Relaxed structures from a DFT study of these cases:
- interstitial H in RuSi (Pm-3m)
- off-center H on Si's site in RuSi (Pm-3m)
- off-center H on Ru's site in RuSi (Pm-3m)

They can include metastable forms and reference structures, such as a clean host or a free molecule. Learned potentials proposed many of the starting structures, and made any amorphous part.

A periodic cell (HRu108Si108), relaxed in r2SCAN:
217
Lattice="8.7415 8.7415 8.7415 -8.7415 8.7415 -8.7415 -8.7415 -8.7415 8.7415" pbc="T T T"
Ru -5.824 5.827 -5.826
Ru -8.741 8.709 -5.775
Ru -5.832 8.745 -5.827
Si -10.206 7.275 -4.362
Si -7.277 7.275 -4.362
Si -7.278 10.2 -4.358
Si -4.365 10.198 -4.366
Ru -11.654 2.914 -2.915
Ru -5.829 2.914 -2.915
Ru -2.915 2.915 -2.915
Ru -8.741 5.824 -2.913
Ru -5.828 5.828 -2.914
Ru -2.914 5.828 -2.915
Ru -8.741 8.738 -2.902
Ru -5.826 8.741 -2.914
Ru -2.913 8.742 -2.914
Ru -2.912 11.655 -2.913
Si -10.197 1.457 -1.458
Si -7.286 1.457 -1.458
Si -10.196 4.371 -1.457
Si -7.287 4.371 -1.457
Si -4.382 4.381 -1.466
Si -7.286 7.286 -1.455
Si -4.37 7.286 -1.456
Si -1.457 7.284 -1.457
Si -4.37 10.199 -1.455
Si -1.456 10.196 -1.456
Si -1.456 13.108 -1.457
Si -1.464 16.016 -1.466
Ru -14.573 0.004 0
Ru -11.656 0.001 0
Ru -8.741 0 0
Ru -5.827 0.001 0
Ru -2.91 0.004 0
Ru -11.652 2.916 -0.001
Ru -8.741 2.914 0
Ru -5.831 2.916 -0.001
Ru -2.928 2.929 -0.01
Ru -8.741 5.829 0
Ru -5.83 5.83 0
Ru -2.915 5.829 -0.001
Ru 0 5.818 0.001
Ru -5.827 8.742 -0.001
Ru -2.913 8.742 0
Ru 0 8.734 0
Ru 0 11.648 0.001
Ru -2.914 11.655 0
Ru 0 14.557 0.001
Si -13.109 -1.457 1.457
Si -10.197 -1.457 1.457
Si -7.286 -1.457 1.457
Si -4.374 -1.457 1.457
H 0 0.69 1.457
Si -15.882 1.541 1.457
Si -13.09 1.456 1.457
Si -10.195 1.459 1.457
Si -7.288 1.459 1.457
Si -4.393 1.456 1.457
Si -1.601 1.541 1.457
Si -10.196 4.372 1.457
Si -7.287 4.372 1.457
Si -4.381 4.381 1.457
Si -1.453 4.376 1.457
Si 1.453 4.376 1.457
Si -7.286 7.287 1.457
Si -4.371 7.286 1.457
Si -1.458 7.283 1.457
Si 1.458 7.283 1.457
Si -4.371 10.198 1.457
Si -1.457 10.195 1.457
Si 1.457 10.195 1.457
Si -1.456 13.105 1.457
Si 1.456 13.105 1.457
Si -1.48 15.991 1.457
Ru -11.655 -2.913 2.914
Ru -8.741 -2.913 2.914
Ru -5.828 -2.913 2.914
Ru -2.917 -2.915 2.916
Ru -11.656 0.001 2.914
Ru -8.741 0 2.914
Ru -5.827 0.001 2.914
Ru -2.91 0.004 2.914
Ru -11.652 2.916 2.915
Ru -8.741 2.914 2.914
Ru -5.831 2.916 2.915
Ru -2.928 2.929 2.924
Ru 0 2.895 2.919
Ru -8.741 5.829 2.914
Ru -5.83 5.83 2.914
Ru -2.915 5.829 2.915
Ru 0 5.818 2.913
Ru 2.915 5.829 2.915
Ru -5.827 8.742 2.914
Ru -2.913 8.742 2.914
Ru 0 8.734 2.914
Ru 2.913 8.742 2.914
Ru 0 11.648 2.913
Ru -2.914 11.655 2.914
Ru 2.914 11.655 2.914
Ru 0 14.557 2.913
Si -10.199 -4.371 4.369
Si -7.284 -4.371 4.369
Si -13.108 -1.458 4.373
Si -10.197 -1.457 4.371
Si -7.286 -1.457 4.371
Si -4.375 -1.458 4.373
Si -10.197 1.457 4.371
Si -7.286 1.457 4.371
Si -4.376 1.457 4.375
Si -1.464 1.458 4.384
Si -10.196 4.371 4.37
Si -7.287 4.371 4.37
Si -4.382 4.381 4.38
Si -1.456 4.371 4.374
Si 1.456 4.371 4.374
Si -7.286 7.286 4.369
Si -4.37 7.286 4.369
Si -1.457 7.284 4.371
Si 1.457 7.284 4.371
Si 4.37 7.286 4.369
Si -4.37 10.199 4.369
Si -1.456 10.196 4.37
Si 1.456 10.196 4.37
Si 4.37 10.199 4.369
Si -1.456 13.108 4.371
Si 1.456 13.108 4.371
Ru -5.826 -5.827 5.827
Ru -8.741 -2.916 5.829
Ru -5.828 -2.913 5.827
Ru -2.914 -2.914 5.827
Ru -8.741 -0.002 5.828
Ru -5.829 0 5.827
Ru -2.916 -0.001 5.827
Ru -8.741 2.911 5.828
Ru -5.829 2.914 5.829
Ru -2.915 2.915 5.829
Ru 0 2.912 5.828
Ru 2.915 2.915 5.829
Ru -8.741 5.824 5.826
Ru -5.828 5.828 5.828
Ru -2.914 5.828 5.829
Ru 0 5.826 5.826
Ru 2.914 5.828 5.829
Ru 5.828 5.828 5.828
Ru -8.741 8.738 5.815
Ru -5.826 8.741 5.828
Ru -2.913 8.742 5.828
Ru 0 8.74 5.827
Ru 2.913 8.742 5.828
Ru 5.826 8.741 5.828
Ru 0 11.653 5.827
Si -10.197 -4.37 7.282
Si -7.286 -4.37 7.282
Si -4.36 -4.36 7.276
Si -7.284 -1.458 7.285
Si -4.372 -1.456 7.286
Si -1.455 -1.455 7.287
Si -7.285 1.455 7.286
Si -4.372 1.457 7.286
Si -1.457 1.456 7.287
Si 1.457 1.456 7.287
Si -7.285 4.367 7.284
Si -4.369 4.368 7.285
Si -1.457 4.371 7.286
Si 1.457 4.371 7.286
Si 4.369 4.368 7.285
Si -7.277 7.275 7.276
Si -4.366 7.283 7.282
Si -1.455 7.284 7.284
Si 1.455 7.284 7.284
Si 4.366 7.283 7.282
Si -7.278 10.2 7.272
Si -4.365 10.198 7.28
Si 4.365 10.198 7.28
Ru -8.741 -5.846 8.736
Ru -5.813 -5.813 8.732
Ru -5.827 -2.912 8.74
Ru -2.912 -2.911 8.741
Ru -5.828 0 8.742
Ru -2.915 0.001 8.741
Ru 0 0.002 8.745
Ru -5.827 2.914 8.742
Ru -2.913 2.914 8.742
Ru 0 2.915 8.741
Ru 2.913 2.914 8.742
Ru -5.824 5.827 8.74
Ru -2.913 5.829 8.742
Ru 0 5.828 8.741
Ru 2.913 5.829 8.742
Ru 5.824 5.827 8.74
Ru -8.741 8.709 8.689
Si -4.361 -4.36 10.198
Si -4.371 -1.455 10.198
Si -1.456 -1.454 10.198
Si -4.371 1.457 10.198
Si -1.456 1.458 10.198
Si 1.456 1.458 10.198
Si -4.368 4.368 10.198
Si -1.456 4.371 10.198
Si 1.456 4.371 10.198
Si 4.368 4.368 10.198
Si -7.261 7.25 10.198
Ru -5.813 -5.813 11.665
Ru -2.912 -2.911 11.656
Ru -2.915 0.001 11.656
Ru 0 0.002 11.652
Ru -2.913 2.914 11.655
Ru 0 2.915 11.656
Ru 2.913 2.914 11.655
Si -4.36 -4.36 13.121
Si -1.455 -1.455 13.11
Si -1.457 1.456 13.11
Si 1.457 1.456 13.11
Si -4.369 4.368 13.112
Si 4.369 4.368 13.112
Ru 0 2.912 14.569
Si -1.464 1.458 16.013

A periodic cell (HRu108Si107), relaxed in r2SCAN:
216
Lattice="8.7415 8.7415 8.7415 -8.7415 8.7415 -8.7415 -8.7415 -8.7415 8.7415" pbc="T T T"
Si -10.194 4.378 -4.374
Si -7.284 4.373 -4.374
Si -4.372 4.374 -4.373
Si -7.283 7.292 -4.38
Si -4.385 7.297 -4.386
Si -4.378 10.194 -4.376
Ru -11.654 2.913 -2.913
Ru -8.741 2.914 -2.913
Ru -5.828 2.914 -2.914
Ru -2.913 2.913 -2.914
Ru -8.741 5.828 -2.914
Ru -5.828 5.828 -2.914
Ru -2.914 5.827 -2.914
Ru -5.83 8.746 -2.9
Ru -2.912 8.742 -2.913
Si -13.12 1.452 -1.452
Si -10.2 1.455 -1.455
Si -7.284 1.457 -1.457
Si -4.368 1.458 -1.453
Si -10.203 4.369 -1.457
Si -7.286 4.372 -1.459
Si -4.367 4.37 -1.455
Si -7.285 7.288 -1.459
Si -4.374 7.287 -1.461
Si -1.46 7.285 -1.458
Si -4.374 10.199 -1.46
Si -1.457 10.201 -1.457
Si -1.453 13.12 -1.454
Si -1.449 1.459 -1.447
Si -1.444 4.356 -1.442
Ru -5.829 0.001 0
Ru -2.923 0.007 0.004
Ru -11.66 2.906 0.003
Ru -8.746 2.913 0
Ru -5.838 2.915 0
Ru -2.93 2.915 0.003
Ru -0.035 2.955 -0.034
Ru -8.746 5.826 0
Ru -5.832 5.829 0.001
Ru -2.918 5.832 0
Ru -0.005 5.852 0
Ru -5.83 8.743 0.005
Ru -2.916 8.746 0.001
Ru -0.002 8.751 0
Ru -2.914 11.658 0
Ru 0.001 11.654 0
Si -13.12 -1.456 1.457
Si -7.281 -1.457 1.457
Si -4.365 -1.452 1.457
Si -16.024 -1.358 1.457
Si -1.446 -1.446 1.457
Si -13.141 1.415 1.457
Si -10.201 1.453 1.457
Si -7.284 1.456 1.457
Si -4.361 1.459 1.457
Si -1.358 1.459 1.457
Si 1.415 4.342 1.457
Si -10.203 4.367 1.457
Si -7.288 4.371 1.457
Si -4.371 4.37 1.457
Si -1.456 4.363 1.457
Si -7.286 7.285 1.457
Si -4.373 7.286 1.457
Si -1.459 7.288 1.457
Si 1.453 7.282 1.457
Si -4.371 10.201 1.457
Si -1.457 10.202 1.457
Si 1.456 10.199 1.457
Si -1.452 13.118 1.457
Ru -5.825 -2.914 2.914
Ru -2.911 -2.911 2.914
Ru -14.528 -0.035 2.947
Ru -11.631 -0.005 2.913
Ru -8.732 -0.002 2.914
Ru -5.829 0.001 2.914
Ru -2.923 0.007 2.91
Ru -0.026 -0.026 2.944
Ru -11.66 2.906 2.91
Ru -8.746 2.913 2.914
Ru -5.838 2.915 2.914
Ru -2.93 2.915 2.911
Ru 2.904 2.904 2.92
Ru -0.035 2.955 2.947
Ru -8.746 5.826 2.913
Ru -5.832 5.829 2.913
Ru -2.918 5.832 2.913
Ru 2.906 5.823 2.91
Ru -0.005 5.852 2.913
Ru -5.83 8.743 2.909
Ru -2.916 8.746 2.913
Ru 2.913 8.737 2.914
Ru -0.002 8.751 2.914
Ru 2.915 11.645 2.914
Ru -2.914 11.658 2.914
Ru 0.001 11.654 2.914
Ru 0.007 14.56 2.91
Si -1.435 -1.435 4.35
Si 1.444 1.444 4.287
Si -10.196 -4.374 4.375
Si -7.284 -4.374 4.374
Si -4.372 -4.372 4.376
Si -10.198 -1.46 4.372
Si -7.282 -1.457 4.371
Si -4.363 -1.453 4.367
Si -10.2 1.455 4.369
Si -7.284 1.457 4.371
Si -4.368 1.458 4.367
Si -1.449 1.459 4.361
Si -10.203 4.369 4.371
Si -7.286 4.372 4.372
Si -4.367 4.37 4.369
Si -1.444 4.356 4.355
Si 1.452 4.363 4.366
Si -7.285 7.288 4.373
Si -4.374 7.287 4.375
Si -1.46 7.285 4.372
Si 1.455 7.283 4.369
Si 4.369 7.28 4.371
Si -4.374 10.199 4.374
Si -1.457 10.201 4.371
Si 1.457 10.199 4.371
Si 4.372 10.197 4.372
Ru -5.827 -5.827 5.834
Ru -8.741 -2.912 5.827
Ru -5.829 -2.912 5.828
Ru -2.913 -2.913 5.827
Ru -8.74 0.001 5.828
Ru -5.828 0.001 5.828
Ru -2.913 0.001 5.828
Ru 0.004 0.004 5.841
Ru -11.654 2.913 5.827
Ru -8.741 2.914 5.827
Ru -5.828 2.914 5.828
Ru -2.913 2.913 5.828
Ru 0.004 2.912 5.842
Ru 2.914 2.914 5.821
Ru -8.741 5.828 5.828
Ru -5.828 5.828 5.827
Ru -2.914 5.827 5.828
Ru 0 5.829 5.828
Ru 2.913 5.829 5.827
Ru 5.829 5.829 5.828
Ru -5.83 8.746 5.814
Ru -2.912 8.742 5.827
Ru 0.001 8.743 5.828
Ru 2.914 8.742 5.827
Ru 5.828 8.742 5.828
Si -7.289 -4.378 7.29
Si -4.375 -4.375 7.291
Si -7.286 -1.458 7.286
Si -4.372 -1.462 7.285
Si -1.456 -1.456 7.279
Si -7.284 1.457 7.285
Si -4.369 1.456 7.283
Si -1.454 1.456 7.282
Si 1.457 1.457 7.275
Si -7.284 4.373 7.288
Si -4.372 4.374 7.287
Si -1.455 4.368 7.28
Si 1.458 4.368 7.281
Si 4.37 4.37 7.279
Si -7.283 7.292 7.294
Si -4.385 7.297 7.3
Si -1.457 7.281 7.283
Si 1.459 7.284 7.284
Si 4.378 7.289 7.288
Si 7.307 7.307 7.306
Si -7.297 -7.297 7.368
Ru -5.837 -5.837 8.735
Ru -5.835 -2.919 8.745
Ru -2.918 -2.918 8.742
Ru -5.828 -0.005 8.741
Ru -2.916 -0.004 8.742
Ru -0.002 -0.002 8.746
Ru -5.827 2.903 8.741
Ru -2.913 2.909 8.742
Ru 0.002 2.912 8.746
Ru 2.916 2.916 8.741
Ru -8.734 5.819 8.745
Ru -5.827 5.811 8.745
Ru -2.909 5.823 8.742
Ru 0.005 5.826 8.742
Ru 2.917 5.828 8.741
Ru 5.831 5.831 8.742
Ru -5.787 8.706 8.708
Ru -2.89 8.737 8.742
Ru 0.01 8.74 8.741
H -6.523 -6.523 10.198
Si -4.381 -4.381 10.198
Si -4.375 -1.462 10.198
Si -1.458 -1.458 10.198
Si -4.37 1.454 10.198
Si -1.457 1.455 10.198
Si 1.456 1.456 10.198
Si -7.282 4.38 10.198
Si -4.372 4.37 10.198
Si -1.456 4.369 10.198
Si 1.459 4.37 10.198
Si 4.375 4.375 10.198
Si -1.453 7.282 10.198
Ru -2.918 -2.918 11.654
Ru -2.916 -0.004 11.655
Ru -0.002 -0.002 11.651
Ru -2.913 2.909 11.655
Ru 0.002 2.912 11.65
Ru 2.916 2.916 11.656
Ru -5.827 5.811 11.652
Ru -2.909 5.823 11.655
Ru 0.005 5.826 11.655
Si -4.375 -4.375 13.105
Si -1.456 -1.456 13.117
Si -1.454 1.456 13.114
Si 1.457 1.457 13.121
Ru 0.004 0.004 14.556
Ru 0.004 2.912 14.555
Ru -0.026 -0.026 17.453

A periodic cell (HRu107Si108), relaxed in r2SCAN:
216
Lattice="8.7415 8.7415 8.7415 -8.7415 8.7415 -8.7415 -8.7415 -8.7415 8.7415" pbc="T T T"
Si -7.374 7.382 -7.374
Si -7.268 10.146 -7.268
Ru -8.741 5.831 -5.829
Ru -5.83 5.833 -5.83
Ru -5.819 8.737 -5.819
Ru -5.827 11.652 -5.827
Si -10.193 4.38 -4.381
Si -7.29 4.38 -4.381
Si -7.281 7.28 -4.376
Si -4.371 7.283 -4.371
Si -7.28 10.2 -4.365
Si -4.372 10.195 -4.372
Si -4.36 13.12 -4.36
Ru -11.654 2.915 -2.916
Ru -8.741 2.916 -2.915
Ru -5.829 2.915 -2.916
Ru -8.741 5.829 -2.913
Ru -5.828 5.828 -2.912
Ru -2.915 5.825 -2.915
Ru -5.825 8.741 -2.911
Ru -2.913 8.739 -2.913
Ru -2.912 11.654 -2.912
Si -10.198 1.458 -1.458
Si -7.285 1.458 -1.458
Si -13.115 4.366 -1.456
Si -10.198 4.372 -1.459
Si -7.285 4.372 -1.459
Si -4.368 4.366 -1.456
Si -1.462 4.365 -1.462
Si -7.284 7.286 -1.457
Si -4.37 7.283 -1.457
Si -1.457 7.279 -1.457
Si -4.369 10.2 -1.457
Si -1.455 10.199 -1.455
Si -1.461 13.123 -1.461
Ru -14.565 -0.001 0
Ru -11.651 0.002 0
Ru -8.741 0.002 0
Ru -5.832 0.002 0
Ru -2.918 -0.001 0
H 0 1.226 0
Ru -11.658 2.916 0
Ru -8.741 2.915 0
Ru -5.825 2.916 0
Ru -2.903 2.908 0
Ru 0 2.856 0
Ru -8.741 5.829 0
Ru -5.827 5.828 0
Ru -2.913 5.822 0
Ru 0 5.797 0
Ru -5.827 8.742 0
Ru -2.912 8.737 0
Ru 0 8.727 0
Ru -2.913 11.654 0
Ru 0 11.65 0
Ru 0 14.573 0
Si -1.367 -1.36 1.367
Si -13.117 -1.462 1.461
Si -10.199 -1.456 1.457
Si -7.284 -1.456 1.457
Si -4.366 -1.462 1.461
Si -1.474 1.405 1.474
Si -13.106 1.458 1.461
Si -10.198 1.458 1.458
Si -7.285 1.458 1.458
Si -4.377 1.458 1.461
Si -13.115 4.366 1.456
Si -10.198 4.372 1.459
Si -7.285 4.372 1.459
Si -4.368 4.366 1.456
Si -1.462 4.365 1.462
Si 1.462 4.365 1.462
Si -7.284 7.286 1.457
Si -4.37 7.283 1.457
Si -1.457 7.279 1.457
Si 1.457 7.279 1.457
Si -4.369 10.2 1.457
Si -1.455 10.199 1.455
Si 1.455 10.199 1.455
Si -1.461 13.123 1.461
Si 1.461 13.123 1.461
Ru -11.653 -2.914 2.913
Ru -8.741 -2.914 2.915
Ru -5.83 -2.914 2.913
Ru -2.911 -2.909 2.911
Ru -11.652 -0.001 2.916
Ru -8.741 0.001 2.915
Ru -5.83 -0.001 2.916
Ru -2.923 -0.005 2.923
Ru 0 -0.001 2.918
Ru -11.654 2.915 2.916
Ru -8.741 2.916 2.915
Ru -5.829 2.915 2.916
Ru -2.915 2.911 2.915
Ru 0 2.908 2.903
Ru -8.741 5.829 2.913
Ru -5.828 5.828 2.912
Ru -2.915 5.825 2.915
Ru 0 5.822 2.913
Ru 2.915 5.825 2.915
Ru -5.825 8.741 2.911
Ru -2.913 8.739 2.913
Ru 0 8.737 2.912
Ru 2.913 8.739 2.913
Ru -2.912 11.654 2.912
Ru 0 11.654 2.913
Ru 2.912 11.654 2.912
Si -10.199 -1.458 4.371
Si -7.284 -1.458 4.371
Si -4.371 -1.459 4.371
Si -1.461 -1.462 4.366
Si -10.198 1.458 4.372
Si -7.285 1.458 4.372
Si -4.37 1.453 4.37
Si -1.461 1.458 4.377
Si -10.193 4.38 4.381
Si -7.29 4.38 4.381
Si -4.381 4.379 4.381
Si -1.456 4.366 4.368
Si 1.456 4.366 4.368
Si -7.281 7.28 4.376
Si -4.371 7.283 4.371
Si -1.457 7.283 4.37
Si 1.457 7.283 4.37
Si 4.371 7.283 4.371
Si -7.28 10.2 4.365
Si -4.372 10.195 4.372
Si -1.457 10.2 4.369
Si 1.457 10.2 4.369
Si 4.372 10.195 4.372
Si -4.36 13.12 4.36
Si 4.36 13.12 4.36
Ru -8.741 -5.834 5.839
Ru -8.741 -2.919 5.828
Ru -5.827 -2.916 5.827
Ru -2.913 -2.914 5.83
Ru -8.741 -0.004 5.829
Ru -5.829 -0.002 5.829
Ru -2.916 -0.001 5.83
Ru 0 0.002 5.832
Ru -8.741 2.913 5.828
Ru -5.829 2.912 5.829
Ru -2.916 2.915 5.829
Ru 0 2.916 5.825
Ru 2.916 2.915 5.829
Ru -8.741 5.831 5.829
Ru -5.83 5.833 5.83
Ru -2.912 5.828 5.828
Ru 0 5.828 5.827
Ru 2.912 5.828 5.828
Ru 5.83 5.833 5.83
Ru -5.819 8.737 5.819
Ru -2.911 8.741 5.825
Ru 0 8.742 5.827
Ru 2.911 8.741 5.825
Ru 5.819 8.737 5.819
Ru -5.827 11.652 5.827
Ru 5.827 11.652 5.827
Si -7.279 -4.376 7.279
Si -7.284 -1.462 7.284
Si -4.371 -1.458 7.284
Si -1.457 -1.456 7.284
Si -7.286 1.458 7.286
Si -4.372 1.458 7.285
Si -1.458 1.458 7.285
Si 1.458 1.458 7.285
Si -7.281 4.381 7.281
Si -4.381 4.38 7.29
Si -1.459 4.372 7.285
Si 1.459 4.372 7.285
Si 4.381 4.38 7.29
Si -4.376 7.28 7.281
Si -1.457 7.286 7.284
Si 1.457 7.286 7.284
Si 4.376 7.28 7.281
Si -7.268 10.146 7.268
Si 7.268 10.146 7.268
Si -4.365 10.2 7.28
Si 4.365 10.2 7.28
Si -7.374 7.382 7.374
Si 7.374 7.382 7.374
Ru -5.839 -5.834 8.741
Ru -5.828 -2.919 8.741
Ru -2.915 -2.914 8.741
Ru -5.829 -0.004 8.741
Ru -2.915 0.001 8.741
Ru 0 0.002 8.741
Ru -5.828 2.913 8.741
Ru -2.915 2.916 8.741
Ru 0 2.915 8.741
Ru 2.915 2.916 8.741
Ru -5.829 5.831 8.741
Ru -2.913 5.829 8.741
Ru 0 5.829 8.741
Ru 2.913 5.829 8.741
Ru 5.829 5.831 8.741
Si -4.371 -1.458 10.199
Si -1.457 -1.456 10.199
Si -4.372 1.458 10.198
Si -1.458 1.458 10.198
Si 1.458 1.458 10.198
Si -4.381 4.38 10.193
Si -1.459 4.372 10.198
Si 1.459 4.372 10.198
Si 4.381 4.38 10.193
Ru -2.913 -2.914 11.653
Ru -2.916 -0.001 11.652
Ru 0 0.002 11.651
Ru -2.916 2.915 11.654
Ru 0 2.916 11.658
Ru 2.916 2.915 11.654
Si -1.461 -1.462 13.117
Si -1.461 1.458 13.106
Si -1.456 4.366 13.115
Si 1.456 4.366 13.115
Ru 0 -0.001 14.565
